Relaxed structures from a DFT study of Mo(PF2)(PF3) adsorbed on Mo(110)

They can include metastable forms and reference structures, such as a clean host or a free molecule. Learned potentials proposed many of the starting structures, and made any amorphous part.

A slab (F5Mo65P2), relaxed in rev-vdW-DF2 with the first 32 atoms held:
72
Lattice="10.9074 0 0 -3.6358 10.2836 0 0 0 22.5" pbc="T T F"
Mo 0 0 6
Mo 2.727 0 6
Mo 5.454 0 6
Mo 8.181 0 6
Mo -0.909 2.571 6
Mo 1.818 2.571 6
Mo 4.545 2.571 6
Mo 7.272 2.571 6
Mo -1.818 5.142 6
Mo 0.909 5.142 6
Mo 3.636 5.142 6
Mo 6.363 5.142 6
Mo -2.727 7.713 6
Mo 0 7.713 6
Mo 2.727 7.713 6
Mo 5.454 7.713 6
Mo 0.909 1.285 8.226
Mo 3.636 1.285 8.226
Mo 6.363 1.285 8.226
Mo 9.089 1.285 8.226
Mo 0 3.856 8.226
Mo 2.727 3.856 8.226
Mo 5.454 3.856 8.226
Mo 8.181 3.856 8.226
Mo -0.909 6.427 8.226
Mo 1.818 6.427 8.226
Mo 4.545 6.427 8.226
Mo 7.272 6.427 8.226
Mo -1.818 8.998 8.226
Mo 0.909 8.998 8.226
Mo 3.636 8.998 8.226
Mo 6.363 8.998 8.226
Mo 0.016 0.025 10.438
Mo 3.626 5.111 10.438
Mo -2.719 7.743 10.443
Mo 2.738 0.005 10.466
Mo 8.203 0.005 10.462
Mo 1.814 2.572 10.469
Mo 4.545 2.566 10.453
Mo 7.257 2.582 10.481
Mo 9.988 2.577 10.47
Mo 0.903 5.142 10.464
Mo 6.342 5.143 10.467
Mo 9.085 5.14 10.475
Mo -0.005 7.716 10.461
Mo 2.73 7.68 10.456
Mo 5.456 7.72 10.467
Mo 1.831 10.276 10.476
Mo 0.898 1.275 12.584
Mo 3.628 1.276 12.595
Mo 6.347 1.296 12.606
Mo 9.095 1.297 12.607
Mo -0.008 3.864 12.616
Mo 2.716 3.861 12.576
Mo 8.214 3.855 12.622
Mo -0.893 6.424 12.607
Mo 1.808 6.413 12.598
Mo -1.801 8.988 12.616
Mo 0.892 9.009 12.613
Mo 5.434 3.843 12.658
Mo 4.519 6.423 12.652
Mo 7.314 6.448 12.682
Mo 6.395 8.989 12.658
Mo 3.597 9.022 12.759
Mo 5.432 7.73 14.568
P 6.452 5.605 14.71
F 5.519 4.149 14.938
P 3.171 9.512 14.946
F 6.675 0.677 15.611
F 2.059 8.826 15.855
F 7.344 5.212 16.009
F 4.432 9.078 16.077

A slab (F5Mo65P2), relaxed in rev-vdW-DF2 with the first 32 atoms held:
72
Lattice="10.9074 0 0 -3.6358 10.2836 0 0 0 22.5" pbc="T T F"
Mo 0 0 6
Mo 2.727 0 6
Mo 5.454 0 6
Mo 8.181 0 6
Mo -0.909 2.571 6
Mo 1.818 2.571 6
Mo 4.545 2.571 6
Mo 7.272 2.571 6
Mo -1.818 5.142 6
Mo 0.909 5.142 6
Mo 3.636 5.142 6
Mo 6.363 5.142 6
Mo -2.727 7.713 6
Mo 0 7.713 6
Mo 2.727 7.713 6
Mo 5.454 7.713 6
Mo 0.909 1.285 8.226
Mo 3.636 1.285 8.226
Mo 6.363 1.285 8.226
Mo 9.089 1.285 8.226
Mo 0 3.856 8.226
Mo 2.727 3.856 8.226
Mo 5.454 3.856 8.226
Mo 8.181 3.856 8.226
Mo -0.909 6.427 8.226
Mo 1.818 6.427 8.226
Mo 4.545 6.427 8.226
Mo 7.272 6.427 8.226
Mo -1.818 8.998 8.226
Mo 0.909 8.998 8.226
Mo 3.636 8.998 8.226
Mo 6.363 8.998 8.226
Mo 0.008 0.024 10.446
Mo 3.628 5.113 10.441
Mo 2.71 7.679 10.438
Mo -2.725 7.752 10.444
Mo 2.742 0.005 10.464
Mo 8.195 0.001 10.453
Mo 7.272 2.549 10.461
Mo -0.908 2.578 10.453
Mo 1.821 2.571 10.467
Mo 4.552 2.563 10.468
Mo 0.893 5.137 10.467
Mo 6.355 5.125 10.485
Mo 9.078 5.171 10.472
Mo -0.004 7.713 10.464
Mo 5.454 7.711 10.47
Mo 1.82 10.278 10.475
Mo 0.925 1.288 12.573
Mo 3.633 1.277 12.61
Mo 6.345 1.26 12.601
Mo 8.245 3.806 12.627
Mo 0.021 3.863 12.611
Mo 2.738 3.865 12.583
Mo -0.921 6.42 12.611
Mo 1.79 6.436 12.611
Mo -1.794 8.99 12.612
Mo 0.879 8.996 12.612
Mo 6.412 9.027 12.648
Mo 9.109 1.29 12.663
Mo 5.448 3.855 12.652
Mo 4.489 6.435 12.65
Mo 7.217 6.479 12.729
Mo 3.604 8.959 12.674
P 7.388 4.919 14.523
Mo 5.471 7.688 14.651
P 4.468 9.801 14.685
F 9.039 0.959 14.935
F 5.971 4.241 15.112
F 8.064 5.055 15.961
F 3.606 10.149 16.004
F 5.767 6.939 16.356

A slab (F5Mo65P2), relaxed in rev-vdW-DF2 with the first 32 atoms held:
72
Lattice="10.9074 0 0 -3.6358 10.2836 0 0 0 22.5" pbc="T T F"
Mo 0 0 6
Mo 2.727 0 6
Mo 5.454 0 6
Mo 8.181 0 6
Mo -0.909 2.571 6
Mo 1.818 2.571 6
Mo 4.545 2.571 6
Mo 7.272 2.571 6
Mo -1.818 5.142 6
Mo 0.909 5.142 6
Mo 3.636 5.142 6
Mo 6.363 5.142 6
Mo -2.727 7.713 6
Mo 0 7.713 6
Mo 2.727 7.713 6
Mo 5.454 7.713 6
Mo 0.909 1.285 8.226
Mo 3.636 1.285 8.226
Mo 6.363 1.285 8.226
Mo 9.089 1.285 8.226
Mo 0 3.856 8.226
Mo 2.727 3.856 8.226
Mo 5.454 3.856 8.226
Mo 8.181 3.856 8.226
Mo -0.909 6.427 8.226
Mo 1.818 6.427 8.226
Mo 4.545 6.427 8.226
Mo 7.272 6.427 8.226
Mo -1.818 8.998 8.226
Mo 0.909 8.998 8.226
Mo 3.636 8.998 8.226
Mo 6.363 8.998 8.226
Mo 8.182 0.02 10.437
Mo 6.372 5.172 10.437
Mo 2.731 7.7 10.446
Mo 5.46 7.745 10.443
Mo 5.452 0.005 10.483
Mo 1.805 2.549 10.451
Mo 4.529 2.568 10.47
Mo 7.261 2.57 10.477
Mo 9.99 2.569 10.463
Mo -1.814 5.138 10.46
Mo 0.91 5.131 10.475
Mo 3.646 5.131 10.469
Mo -2.716 7.718 10.468
Mo 0.004 7.714 10.467
Mo -3.632 10.282 10.472
Mo -0.908 10.276 10.461
Mo 0.901 1.294 12.58
Mo 3.611 1.285 12.643
Mo 6.381 1.284 12.631
Mo 9.083 1.271 12.596
Mo 8.188 3.841 12.611
Mo -0.03 3.859 12.627
Mo -0.904 6.421 12.611
Mo 1.772 6.394 12.624
Mo 7.298 6.409 12.6
Mo -1.821 8.985 12.604
Mo 0.883 8.967 12.614
Mo 6.365 8.979 12.587
Mo 2.685 3.886 12.7
Mo 5.504 3.856 12.677
Mo 4.574 6.403 12.663
Mo 3.612 8.957 12.679
Mo 3.63 5.217 14.599
P 4.595 3.067 14.685
P 3.065 8.614 14.878
F 3.712 1.61 14.961
F 2.954 6.98 15.65
F 1.658 8.976 15.566
F 5.424 2.807 16.056
F 3.951 9.113 16.102
